Relaxed point defects in Mg5Li2N4 (I-42m)

Each is one defect in a periodic cell, named by the atoms that it adds and removes. Nearby atoms may have rearranged, and its site needn't be the most stable one. Unless it was free, the lattice is the bulk crystal's, which may come from another functional.

One interstitial Li atom (Li33Mg80N64, charge +1), relaxed in r2SCAN:
177
Lattice="0 -10.1025 -9.7182 -10.1025 0 -9.7182 10.1025 0 -9.7182" pbc="T T T"
N -1.161 -8.941 -25.547
Mg 0 -7.581 -24.296
N -3.89 -8.929 -23.047
N 1.162 -8.941 -23.044
N -1.174 -6.214 -23.047
Mg -2.53 -7.572 -22.178
Mg 2.518 -7.585 -22.164
Li -2.53 -10.096 -21.863
Li -0.007 -7.573 -21.863
Li 5.047 -7.571 -21.855
Li 2.532 -5.056 -21.855
Mg 5.054 -10.088 -21.571
Mg 0.014 -5.049 -21.571
N -6.415 -8.751 -20.696
N 3.687 -8.751 -20.68
N -1.38 -8.723 -20.683
N 1.351 -6.415 -20.68
N -1.351 -3.687 -20.696
N -3.76 -6.343 -20.628
Mg -7.584 -10.1 -19.438
Mg -2.517 -10.1 -19.435
Mg -5.051 -7.721 -19.436
Mg -2.543 -7.56 -19.416
Mg -0.003 -7.586 -19.435
Mg 2.522 -7.58 -19.436
Mg 5.051 -7.596 -19.436
Li -5.045 -5.055 -19.435
Mg -2.38 -5.052 -19.436
Mg 2.506 -5.052 -19.436
Mg -0.003 -2.518 -19.438
N -3.688 -8.752 -18.178
N 6.415 -8.752 -18.194
N -8.723 -8.723 -18.191
N 1.357 -8.746 -18.191
N -1.351 -6.416 -18.177
N 3.687 -6.416 -18.2
N -6.342 -6.343 -18.246
N -3.759 -3.761 -18.246
N 1.35 -3.688 -18.193
N -1.38 -1.38 -18.19
Mg 5.051 -5.052 -17.384
Mg 5.048 -10.088 -17.304
Mg 0.015 -5.055 -17.303
Mg 0 -0.001 -17.319
Mg -5.053 -5.051 -17.089
Li -7.573 -10.096 -17.008
Li 2.522 -10.096 -17.004
Li -10.095 -7.574 -17.008
Li -5.027 -7.58 -17.005
Li 0.006 -7.581 -17.004
Li 5.055 -7.571 -17.015
Li -2.525 -5.076 -17.005
Li 7.57 -5.056 -17.015
Li 2.532 -5.047 -17.015
Li -0.007 -2.53 -17.008
Li 5.047 -2.533 -17.015
Li -2.529 -0.008 -17.008
Mg -7.571 -7.572 -16.697
Mg -2.52 -7.582 -16.666
Mg 2.529 -7.574 -16.697
Mg 7.585 -7.585 -16.711
Mg -2.53 -2.531 -16.697
Mg 2.518 -2.518 -16.711
N 6.226 -6.225 -15.858
N 3.878 -3.878 -15.858
N -6.212 -8.929 -15.826
N -1.164 -8.938 -15.82
N 3.889 -8.937 -15.824
N -8.928 -6.213 -15.827
N -3.887 -6.215 -15.769
N 1.166 -6.213 -15.824
N -6.215 -3.887 -15.768
N -1.174 -3.89 -15.826
N -3.89 -1.174 -15.827
N 1.162 -1.162 -15.829
Mg 5.051 -5.052 -14.687
Mg -5.066 -7.58 -14.561
Mg 0 -7.578 -14.577
Mg 5.067 -7.579 -14.594
Mg -7.579 -5.067 -14.561
Mg 0 -5.053 -14.577
Mg 7.579 -5.067 -14.593
Mg -2.523 -5.037 -14.561
Mg 2.524 -5.036 -14.594
Mg -5.036 -2.524 -14.561
Mg 0 -2.523 -14.578
Mg 5.036 -2.524 -14.594
Mg -2.522 0 -14.578
Mg 0 0 -14.578
Mg 2.523 0 -14.577
Mg -5.051 -5.051 -14.467
N 3.887 -6.216 -13.387
N 6.215 -3.888 -13.386
N -3.889 -8.937 -13.33
N 1.165 -8.938 -13.335
N -6.226 -6.226 -13.297
N -1.167 -6.214 -13.331
N -8.937 -3.889 -13.331
N -3.877 -3.878 -13.297
N 1.174 -3.89 -13.328
N -6.214 -1.167 -13.331
N -1.162 -1.163 -13.327
N 3.889 -1.174 -13.329
Mg -2.529 -7.575 -12.459
Mg 2.521 -7.582 -12.491
Mg -7.574 -2.529 -12.459
Mg 2.531 -2.531 -12.459
Mg 7.582 -2.521 -12.491
Mg -2.518 -2.518 -12.446
Li -2.522 -10.097 -12.148
Li -0.006 -7.581 -12.148
Li 5.028 -7.58 -12.147
Li 2.52 -5.076 -12.148
Mg 5.049 -5.051 -12.066
Li -2.532 -5.048 -12.137
Li 7.578 -5.028 -12.147
Li -10.096 -2.522 -12.148
Li -5.047 -2.533 -12.137
Li 0.007 -2.529 -12.145
Li 5.075 -2.523 -12.147
Li -7.581 -0.007 -12.148
Li 2.529 -0.007 -12.145
Mg -0.015 -5.054 -11.852
Mg -5.054 -0.015 -11.853
Mg -5.051 -5.051 -11.773
Mg 0 0 -11.838
N -1.357 -8.745 -10.964
N -3.687 -6.416 -10.954
N 1.352 -6.415 -10.978
N -6.416 -3.687 -10.955
N -1.351 -3.687 -10.962
N -8.745 -1.357 -10.964
N -3.687 -1.351 -10.962
N 1.38 -1.38 -10.964
N 6.415 -1.352 -10.977
N 3.76 -3.76 -10.91
Mg -2.523 -7.58 -9.718
Mg 0.003 -7.585 -9.72
Mg 2.542 -7.56 -9.739
Mg -2.507 -5.052 -9.718
Mg 2.387 -5.051 -9.718
Mg -7.58 -2.523 -9.718
Mg -5.051 -2.507 -9.718
Mg -2.523 -2.523 -9.718
Mg 0.003 -2.519 -9.716
Mg 2.542 -2.543 -9.698
Mg 7.559 -2.543 -9.739
Mg 5.051 -2.386 -9.718
Mg 2.518 -0.004 -9.717
Mg 7.585 -0.004 -9.72
N -1.351 -6.416 -8.475
N -3.688 -3.688 -8.483
N 1.351 -3.689 -8.46
N -6.415 -1.352 -8.475
N -1.357 -1.357 -8.472
N 3.687 -1.352 -8.459
Mg -0.015 -5.049 -7.586
Mg -5.048 -0.015 -7.585
Mg 0 -0.001 -7.595
Li 2.519 -5.027 -7.286
Li -0.006 -2.523 -7.286
Li 5.028 -2.521 -7.286
Li -2.522 -0.006 -7.286
Mg -2.529 -2.529 -6.979
Mg 2.521 -2.521 -6.948
N -1.166 -3.889 -6.106
N -3.889 -1.166 -6.106
N 1.165 -1.165 -6.102
Mg 0 -5.05 -4.86
Mg 0 -2.525 -4.859
Mg -5.05 0 -4.859
Mg -2.525 -0.001 -4.859
Mg 0 0 -4.859
Mg 2.525 -0.001 -4.859
Mg 5.05 0 -4.859
N -1.165 -1.166 -3.617
Mg 0 0 -2.125

Li in place of one Mg atom (Li33Mg79N64, charge -1), relaxed in r2SCAN:
176
Lattice="0 -10.1025 -9.7182 -10.1025 0 -9.7182 10.1025 0 -9.7182" pbc="T T T"
N -1.176 -8.926 -25.572
Mg 0.001 -7.703 -24.296
Mg 0.001 -5.105 -24.295
N -3.873 -8.932 -23.039
N 1.177 -8.926 -23.019
N -1.17 -6.229 -23.04
Mg -2.513 -7.589 -22.17
Mg 2.525 -7.578 -22.177
Li 2.523 -10.084 -21.872
Li 7.571 -10.101 -21.862
Li -5.043 -7.575 -21.863
Li 0.019 -7.579 -21.873
Li 5.049 -7.578 -21.865
Li -2.526 -5.059 -21.863
Li 2.525 -5.054 -21.865
Li 0.002 -2.532 -21.862
Mg -5.044 -10.099 -21.555
Mg -0.002 -5.057 -21.555
N -6.412 -8.741 -20.683
N -1.357 -8.744 -20.683
N 3.698 -8.737 -20.674
N -3.691 -6.41 -20.678
N 1.366 -6.405 -20.674
N -1.36 -3.689 -20.683
Mg 2.512 -10.101 -19.446
Mg 7.592 -10.101 -19.427
Mg -5.05 -7.577 -19.436
Mg -2.523 -7.579 -19.437
Mg 0.002 -7.591 -19.446
Mg 2.529 -7.574 -19.432
Mg 5.052 -7.58 -19.436
Mg -2.524 -5.051 -19.437
Mg 2.523 -5.051 -19.436
Mg 0.002 -2.511 -19.427
N -8.745 -8.745 -18.19
N -3.69 -8.742 -18.191
N 1.364 -8.739 -18.182
N 6.406 -8.738 -18.2
N -6.41 -6.41 -18.195
N -1.36 -6.412 -18.19
N 3.693 -6.41 -18.186
N -3.692 -3.692 -18.196
N 1.365 -3.697 -18.2
N -1.357 -1.357 -18.19
Mg -5.057 -10.1 -17.32
Mg -5.05 -5.051 -17.322
Mg 5.052 -5.051 -17.312
Mg -0.002 -5.045 -17.32
Mg 0.001 0 -17.208
Li 2.532 -10.101 -17.009
Li 7.58 -10.083 -16.998
Li -5.058 -7.575 -17.007
Li 0.002 -7.57 -17.009
Li 5.055 -7.578 -17.005
Li 10.086 -7.58 -16.998
Li -7.575 -5.059 -17.007
Li -2.526 -5.043 -17.007
Li 2.525 -5.048 -17.005
Li -5.043 -2.527 -17.007
Li 0.02 -2.523 -16.998
Li 2.523 -0.017 -16.998
Mg -7.588 -7.588 -16.705
Mg -2.528 -7.574 -16.698
Mg 2.531 -7.572 -16.689
Mg 7.58 -7.578 -16.698
Mg -2.513 -2.513 -16.706
Mg 2.525 -2.523 -16.698
N 1.177 -1.176 -15.853
N -6.228 -8.932 -15.834
N -1.166 -8.935 -15.822
N 3.901 -8.939 -15.82
N -8.932 -6.228 -15.834
N -3.888 -6.213 -15.825
N 1.164 -6.202 -15.821
N 6.216 -6.215 -15.826
N -6.212 -3.889 -15.825
N -1.169 -3.873 -15.834
N 3.888 -3.887 -15.825
N -3.873 -1.169 -15.834
Mg -5.064 -7.579 -14.582
Mg 0.001 -7.555 -14.578
Mg 5.067 -7.579 -14.573
Mg -7.579 -5.065 -14.582
Mg -5.05 -5.051 -14.574
Mg 5.052 -5.051 -14.58
Mg 7.58 -5.065 -14.573
Mg -2.522 -5.037 -14.582
Mg 0.001 -4.997 -14.577
Mg 2.524 -5.037 -14.573
Mg -5.036 -2.523 -14.582
Mg 5.038 -2.523 -14.573
Mg 0 -2.399 -14.578
Mg -4.997 0 -14.577
Mg -2.399 0 -14.578
Li 0 0 -14.574
Mg 2.4 0 -14.577
Mg 4.998 0 -14.577
N -3.899 -8.939 -13.335
N 1.168 -8.935 -13.333
N -6.215 -6.216 -13.33
N -1.163 -6.203 -13.335
N 3.889 -6.214 -13.331
N -8.938 -3.899 -13.335
N -3.886 -3.887 -13.33
N 1.17 -3.873 -13.321
N 6.214 -3.888 -13.33
N -6.203 -1.164 -13.335
N -1.176 -1.176 -13.302
N 3.874 -1.17 -13.322
Mg -2.529 -7.572 -12.468
Mg 2.529 -7.574 -12.459
Mg -7.572 -2.53 -12.468
Mg -2.523 -2.524 -12.458
Mg 2.514 -2.514 -12.451
Mg 7.575 -2.528 -12.459
Li -0.017 -2.523 -12.155
Li -2.523 -0.018 -12.155
Li -0.001 -7.57 -12.144
Li -2.524 -5.048 -12.147
Li 2.527 -5.043 -12.145
Li -5.048 -2.524 -12.147
Li 5.044 -2.526 -12.145
Li -7.57 -0.001 -12.144
Mg 0.001 0 -11.947
Mg -5.05 -5.051 -11.845
Mg 5.052 -5.051 -11.835
Mg 0.003 -5.045 -11.837
Mg 5.046 -0.002 -11.837
N -1.363 -8.738 -10.974
N -3.691 -6.41 -10.969
N 1.362 -6.412 -10.965
N -6.409 -3.692 -10.969
N -1.364 -3.696 -10.956
N 3.693 -3.691 -10.96
N -8.738 -1.363 -10.973
N -3.696 -1.365 -10.956
N 1.359 -1.357 -10.965
N 6.414 -1.36 -10.965
Mg -2.527 -7.574 -9.722
Mg -0.001 -7.591 -9.709
Mg 2.524 -7.579 -9.718
Mg -2.521 -5.051 -9.718
Mg 2.526 -5.051 -9.718
Mg -7.574 -2.528 -9.722
Mg -5.05 -2.522 -9.718
Mg -2.527 -2.528 -9.714
Mg -0.001 -2.511 -9.728
Mg 2.524 -2.523 -9.719
Mg 5.052 -2.525 -9.719
Mg 7.579 -2.523 -9.718
Mg -7.59 -0.001 -9.709
Mg -2.51 -0.002 -9.728
N -1.364 -6.405 -8.481
N -3.692 -3.692 -8.469
N 1.361 -3.69 -8.472
N -6.405 -1.365 -8.481
N -1.363 -1.363 -8.463
N 3.691 -1.36 -8.472
Mg 0.004 -5.058 -7.602
Mg 0.001 0 -7.597
Mg 5.058 -0.003 -7.602
Li -2.524 -5.053 -7.287
Li -5.053 -2.524 -7.287
Li 0 -2.532 -7.291
Li -2.531 -0.001 -7.291
Mg -2.529 -2.53 -6.97
Mg 2.529 -2.528 -6.979
N -1.162 -3.899 -6.102
N -3.899 -1.163 -6.102
N 1.168 -1.167 -6.104
Mg 0.001 -2.547 -4.859
Mg -2.546 0 -4.859
Mg 0.001 0 -4.859
Mg 2.548 0 -4.859
N -1.167 -1.168 -3.615
Mg 0.001 0 -2.123
